Relaxed point defects in TlPO4 (Pnma)

Each is one defect in a periodic cell, named by the atoms that it adds and removes. Nearby atoms may have rearranged, and its site needn't be the most stable one. Unless it was free, the lattice is the bulk crystal's, which may come from another functional.

P in place of one O atom (O63P17Tl16, charge +2, atomic moments summing to 0.6 μB), loosely relaxed in r2SCAN+rVV10:
96
Lattice="9.1102 -7.1932 0 -9.1102 -7.1932 0 0 -7.1932 -9.64" pbc="T T T"
P 6.228 -12.639 -9.567
Tl -0.108 -14.494 -9.488
O -1.333 -19.745 -9.377
Tl -0.038 -7.19 -9.399
O -3.278 -11.258 -9.239
O -3.254 -13.878 -8.978
O 5.587 -11.374 -9.008
O 5.856 -13.979 -8.938
O -1.163 -16.275 -8.6
O -1.131 -8.979 -8.585
O 3.432 -16.315 -8.273
O 3.494 -8.962 -8.266
O 1.265 -18.345 -8.042
O -5.681 -12.492 -7.974
O 1.063 -11.379 -7.972
O 1.247 -13.996 -7.888
O -7.885 -13.71 -7.671
P -7.158 -12.401 -7.545
Tl 4.442 -14.404 -7.44
O 3.175 -12.574 -7.397
Tl -4.258 -10.762 -7.415
Tl -4.471 -14.411 -7.302
P 1.613 -12.641 -7.31
Tl 4.59 -10.8 -7.168
P -1.593 -16.223 -7.104
P -1.588 -8.986 -7.115
O -3.158 -16.221 -6.982
O -3.167 -8.939 -7.006
O -1.155 -14.852 -6.567
O -1.225 -10.331 -6.495
O -1.09 -17.461 -6.403
O -1.064 -7.722 -6.449
O 5.717 -12.627 -6.299
O -3.47 -12.519 -6.251
O 1.15 -12.609 -5.823
O 3.186 -10.204 -5.659
O 3.537 -15.088 -5.617
O -6.038 -10.436 -5.642
O 3.29 -7.589 -5.644
P -7.003 -11.754 -5.432
O 1.3 -16.048 -4.976
P 2.849 -8.89 -4.952
Tl 0.136 -10.808 -4.917
P -6.302 -8.959 -4.867
O 1.281 -8.882 -4.875
P 6.16 -12.613 -4.826
Tl -0.186 -14.305 -4.749
P -3.015 -12.52 -4.747
O -1.378 -5.386 -4.68
O -1.47 -12.457 -4.609
Tl -0.131 -3.504 -4.465
Tl -0.404 -7.371 -4.419
O -3.426 -13.882 -4.196
O 5.636 -11.309 -4.216
O -3.341 -6.748 -4.175
O -3.65 -11.286 -4.12
O -1.377 -9.24 -3.813
O -1.24 -16.132 -3.707
O -5.749 -9.113 -3.465
O 3.451 -8.937 -3.523
O 1.2 -6.381 -3.453
O 1.137 -13.924 -3.134
O 0.997 -11.327 -2.996
O 3.142 -12.581 -2.676
O 3.182 -5.347 -2.553
O 1.058 -3.974 -2.564
P 1.596 -12.632 -2.464
Tl -4.651 -7.211 -2.538
Tl 4.489 -7.19 -2.487
Tl 4.62 -10.818 -2.402
P 1.633 -5.394 -2.359
P -1.724 -9.114 -2.301
Tl -4.43 -10.856 -2.152
P 7.416 -8.921 -2.202
O -3.255 -8.95 -2.098
O 5.865 -8.93 -2.133
O -0.991 -7.862 -1.826
O -1.393 -10.433 -1.624
O 7.96 -7.656 -1.588
O -3.345 -5.519 -1.567
O -1.29 -3.078 -1.619
O -3.303 -12.688 -1.426
O 1.215 -12.689 -0.952
O 1.254 -5.786 -0.937
O 3.325 -10.348 -0.805
O -5.708 -7.681 -0.749
O 3.493 -7.736 -0.656
O 3.234 -3.102 -0.715
Tl 0.095 -10.826 -0.179
O 1.383 -8.988 -0.224
Tl 0.178 -3.655 -0.192
P 2.936 -9.042 -0.117
P -6.186 -8.95 -0.061
P -2.834 -5.435 -0.105
O -1.274 -5.439 -0.035
O 1.362 -1.722 -0.045
